Relaxed structures from a DFT study of interstitial H in amorphous Ga2O3

They can include metastable forms and reference structures, such as a clean host or a free molecule. Learned potentials proposed many of the starting structures, and made any amorphous part.

A periodic cell (72 Ga, 1 H and 108 O atoms, charge -1), relaxed in HSE06:
181
Lattice="12.8654 0 0 0 12.8654 0 0 0 12.8654" pbc="T T T"
Ga 10.753 6.158 0.134
O 5.014 11.243 0.124
O 6.465 7.011 0.246
Ga 5.882 4.182 0.309
O 0.379 12.125 0.384
O 3.35 0.954 0.51
O 12.228 9.328 0.519
Ga 6.807 11.086 0.509
O 1.768 6.264 0.588
Ga 7.022 1.286 0.686
Ga 7.988 6.263 0.764
Ga 1.863 2.026 1.024
Ga 2.198 8.008 1.006
Ga 11.476 11.255 0.962
O 2.556 3.824 1.118
O 9.842 10.034 1.126
O 8.403 2.3 1.21
Ga 5.338 8.093 1.17
Ga 4.319 12.448 1.321
O 12.729 4.189 1.425
Ga 11.341 1.51 1.768
O 5.879 0.517 1.933
O 10.977 6.256 1.934
O 3.732 7.672 1.922
O 10.624 12.724 1.966
O 0.326 1.579 2.073
O 5.474 4.083 2.132
Ga 1.436 5.18 2.06
O 6.012 9.515 2.064
O 7.643 11.432 2.176
Ga 12.27 8.973 2.344
O 8.34 5.596 2.419
Ga 8.644 9.919 2.534
O 1.159 8.376 2.569
O 8.423 8.116 2.695
O 10.623 2.885 2.755
Ga 11.547 4.641 2.809
O 12.224 10.786 2.762
O 3.786 11.531 2.811
Ga 3.779 3.72 2.899
O 2.677 2.213 3.048
O 5.886 6.738 3.029
Ga 6.805 4.953 3.23
O 2.998 5.385 3.244
Ga 9.925 6.897 3.379
Ga 6.82 12.735 3.435
O 0.311 5.388 3.571
Ga 4.128 6.911 3.622
Ga 9.92 12.371 3.627
O 11.194 8.328 3.69
Ga 5.304 9.916 3.708
O 8.521 0.69 3.807
Ga 1.049 1.747 3.751
Ga 9.078 2.522 3.757
O 7.415 3.27 3.848
Ga 7.335 7.464 4.131
Ga 2.006 8.904 4.127
O 9.454 10.642 4.052
O 10.48 5.222 4.212
O 3.852 8.852 4.217
Ga 2.733 11.937 4.192
O 1.19 0.03 4.287
Ga 12.718 11.524 4.399
O 6.056 11.392 4.54
O 11.342 0.068 4.66
O 5.814 0.949 4.73
O 4.531 3.655 4.708
O 1.57 10.551 4.698
O 6.429 8.834 4.919
O 12.819 2.525 4.983
Ga 6.1 2.678 5.018
O 7.083 5.761 4.958
O 9.148 7.627 5.026
Ga 10.368 9.374 5.105
Ga 0.675 6.114 5.221
O 9.969 2.756 5.431
O 1.713 7.605 5.38
O 4.125 6.529 5.5
O 11.892 10.389 5.667
Ga 11.345 1.563 5.779
O 3.578 12.182 5.82
Ga 10.689 4.647 5.934
O 1.766 4.692 5.945
Ga 3.655 4.8 5.88
Ga 5.42 12.461 5.975
O 12.052 6.266 6.304
Ga 0.701 3.324 6.518
O 6.798 3.322 6.546
Ga 7.587 5.02 6.542
Ga 3.259 7.73 6.673
Ga 6.39 8.835 6.721
O 9.33 5.475 6.831
O 9.628 9.352 6.827
Ga 9.256 7.406 6.92
O 11.848 3.697 7.083
Ga 2.534 11.329 7.112
H 9.427 11.292 7.069
O 1.447 1.825 7.212
O 3.038 9.541 7.176
O 8.893 12.076 7.283
Ga 12.487 10.364 7.419
O 6.282 0.088 7.475
O 11.492 0.801 7.485
O 7.501 7.603 7.465
O 6.004 10.435 7.49
O 4.165 4.61 7.62
O 0.834 11.759 7.593
O 4.985 8.04 7.747
O 0.291 8.656 7.788
Ga 12.134 7.057 8.025
O 4.599 2.058 8.074
Ga 5.74 3.638 8.099
O 2.408 6.892 8.133
O 6.784 5.213 8.183
Ga 9.768 0.606 8.345
Ga 2.854 2.312 8.331
Ga 7.353 11.538 8.287
O 10.39 7.571 8.454
O 3.659 11.693 8.543
Ga 0.217 0.865 8.631
Ga 4.405 9.861 8.642
Ga 6.148 6.825 8.736
O 11.217 10.586 8.722
Ga 9.872 9.336 8.856
Ga 11.576 3.933 8.968
Ga 5.894 1.007 9.107
O 2.154 3.838 9.065
O 12.438 5.589 9.129
Ga 1.704 8.395 9.068
Ga 3.149 5.466 9.155
O 8.164 9.995 9.244
Ga 8.718 2.592 9.345
O 6.803 2.651 9.299
O 9.854 3.992 9.416
O 12.661 2.537 9.511
O 2.05 1.119 9.586
O 4.792 6.066 9.842
O 7.174 12.65 9.791
O 3.082 9.22 9.87
O 9.832 12.441 9.941
Ga 3.164 12.576 10.051
O 0.425 7.827 10.224
O 12.574 12.855 10.225
O 6.742 7.594 10.348
O 5.348 10.207 10.277
Ga 11.38 11.397 10.444
O 4.629 0.745 10.538
Ga 6.958 9.405 10.535
Ga 1.351 2.899 10.604
O 2.291 5.883 10.826
Ga 0.41 6.038 10.783
O 10.396 9.243 10.961
O 0.032 10.3 10.957
Ga 8.511 0.172 11.06
O 8.709 2.044 11.211
O 2.772 11.503 11.431
O 3.087 3.203 11.452
O 0.341 4.293 11.463
Ga 5.354 6.826 11.48
Ga 12.174 8.676 11.522
Ga 3.864 9.904 11.573
Ga 4.196 1.846 11.929
Ga 12.418 0.501 12.031
O 12.061 6.839 12.019
O 0.885 1.902 12.243
O 7.63 9.797 12.236
Ga 1.213 10.856 12.24
O 10.943 12.005 12.191
Ga 2.833 4.93 12.347
O 4.586 8.338 12.271
O 4.649 5.304 12.448
Ga 9.356 9.112 12.483
O 5.793 2.41 12.64
Ga 8.94 3.259 12.604
O 10.438 4.374 12.609
O 7.562 12.666 12.588
Ga 12.142 3.493 12.68
O 7.614 4.632 12.697
O 11.273 1.857 12.82
O 9.283 7.252 12.768
O 2.274 9.462 12.807

A periodic cell (72 Ga and 108 O atoms), relaxed in r2SCAN:
180
Lattice="12.8654 0 0 0 12.8654 0 0 0 12.8654" pbc="T T T"
O 5.035 11.22 0.111
Ga 10.801 6.162 0.162
O 6.502 7.001 0.247
Ga 5.916 4.216 0.321
O 0.361 12.091 0.393
O 3.368 0.943 0.503
O 12.223 9.296 0.506
Ga 6.84 11.11 0.475
O 1.786 6.243 0.609
Ga 7.02 1.295 0.698
Ga 8.035 6.315 0.826
Ga 2.217 7.987 1.018
Ga 11.452 11.241 1.009
Ga 1.897 2.01 1.061
O 2.594 3.812 1.131
O 9.84 10.019 1.145
Ga 5.37 8.085 1.176
O 8.402 2.266 1.345
Ga 4.323 12.422 1.31
O 12.77 4.166 1.481
Ga 11.353 1.474 1.819
O 5.868 0.513 1.92
O 3.76 7.667 1.933
O 11.006 6.243 1.96
O 10.601 12.703 2.004
O 0.339 1.536 2.083
O 5.503 4.065 2.138
Ga 1.465 5.179 2.107
O 6.06 9.497 2.084
O 7.657 11.453 2.148
Ga 12.269 8.933 2.34
O 8.38 5.539 2.442
Ga 8.59 9.89 2.523
O 1.163 8.343 2.571
O 8.42 8.066 2.657
O 10.628 2.887 2.757
O 12.23 10.755 2.757
O 3.788 11.491 2.797
Ga 3.805 3.698 2.898
Ga 11.583 4.627 2.86
O 2.695 2.182 3.044
O 5.911 6.716 3.035
Ga 6.817 4.931 3.26
O 3.026 5.367 3.272
Ga 9.933 6.874 3.403
Ga 6.811 12.733 3.429
O 0.326 5.409 3.618
Ga 4.149 6.908 3.632
Ga 9.068 2.503 3.745
O 11.213 8.303 3.718
Ga 5.303 9.904 3.71
Ga 9.884 12.346 3.677
O 8.499 0.679 3.835
Ga 1.061 1.734 3.759
O 7.414 3.261 3.905
O 9.424 10.602 4.042
Ga 1.997 8.885 4.132
Ga 7.344 7.441 4.157
O 3.849 8.85 4.241
Ga 2.732 11.904 4.181
O 1.198 0.019 4.301
O 10.513 5.217 4.255
Ga 12.716 11.537 4.374
O 6.066 11.379 4.53
O 11.336 0.084 4.656
O 5.773 0.937 4.708
O 4.532 3.637 4.723
O 1.554 10.533 4.706
O 6.433 8.825 4.92
O 12.815 2.519 4.968
O 7.061 5.733 5.001
O 9.119 7.584 5.015
Ga 6.095 2.649 5.058
Ga 10.376 9.377 5.095
Ga 0.637 6.133 5.291
O 9.955 2.752 5.439
O 1.708 7.608 5.409
O 4.146 6.537 5.506
O 11.87 10.441 5.652
Ga 11.328 1.567 5.799
O 3.568 12.162 5.813
Ga 3.643 4.811 5.855
Ga 10.693 4.608 5.969
O 1.762 4.697 5.965
Ga 5.407 12.438 5.957
O 12.043 6.249 6.423
Ga 0.729 3.296 6.492
O 6.774 3.287 6.61
Ga 7.598 4.972 6.566
Ga 3.268 7.738 6.672
Ga 6.409 8.858 6.725
O 9.743 9.21 6.825
O 9.338 5.447 6.868
Ga 9.288 7.349 6.931
O 11.863 3.602 7.074
Ga 2.541 11.344 7.128
O 8.834 12.066 7.127
O 1.449 1.797 7.225
O 2.999 9.542 7.223
Ga 12.517 10.374 7.366
O 6.205 0.136 7.465
O 11.538 0.74 7.498
O 7.518 7.61 7.473
O 6 10.469 7.472
O 4.146 4.663 7.615
O 0.839 11.781 7.635
O 4.991 8.058 7.75
O 0.257 8.7 7.77
O 4.575 2.095 8.108
Ga 5.671 3.684 8.106
O 2.387 6.905 8.128
Ga 10.208 12.481 8.141
Ga 12.117 7.059 8.18
Ga 7.397 11.626 8.167
Ga 2.827 2.332 8.348
O 6.839 5.184 8.253
O 10.355 7.552 8.581
O 11.148 10.77 8.631
O 3.662 11.71 8.564
Ga 0.264 0.796 8.675
Ga 6.167 6.835 8.726
Ga 4.408 9.867 8.656
Ga 9.838 9.35 8.761
Ga 11.589 3.794 8.941
O 9.791 3.67 9.028
Ga 1.692 8.432 9.038
Ga 5.825 0.983 9.106
O 2.116 3.858 9.076
Ga 3.138 5.495 9.159
O 12.31 5.473 9.205
O 8.189 10.066 9.228
O 6.656 2.709 9.425
O 2.057 1.12 9.62
O 12.652 2.455 9.587
O 7.244 12.759 9.716
Ga 8.378 3.029 9.771
O 4.805 6.07 9.833
O 3.071 9.212 9.898
O 0.298 7.731 10.043
O 9.926 12.573 9.962
Ga 3.158 12.562 10.089
O 6.763 7.613 10.339
O 5.353 10.228 10.28
O 12.619 12.763 10.271
Ga 6.981 9.436 10.5
O 4.641 0.714 10.573
Ga 1.372 2.874 10.636
Ga 11.385 11.316 10.558
O 2.293 5.922 10.834
Ga 0.408 5.976 10.771
O 10.445 9.347 10.945
O 0.081 10.222 10.921
Ga 8.526 0.218 11.019
O 8.697 2.127 11.334
O 3.111 3.207 11.444
O 0.413 4.274 11.53
Ga 5.374 6.836 11.473
Ga 12.188 8.627 11.508
O 2.772 11.499 11.475
Ga 3.884 9.904 11.597
Ga 4.225 1.858 11.944
O 12.124 6.824 12.036
Ga 12.416 0.49 12.055
O 7.66 9.817 12.209
O 10.909 11.999 12.233
O 0.883 1.891 12.284
O 4.609 8.336 12.283
Ga 1.21 10.825 12.259
Ga 2.838 4.934 12.357
O 4.666 5.313 12.443
Ga 9.385 9.132 12.474
O 5.833 2.438 12.63
O 10.5 4.373 12.596
O 7.58 12.706 12.55
Ga 12.209 3.45 12.736
O 7.681 4.635 12.733
O 9.332 7.26 12.749
Ga 9.02 3.276 12.832
O 2.28 9.434 12.809
O 11.255 1.846 12.861
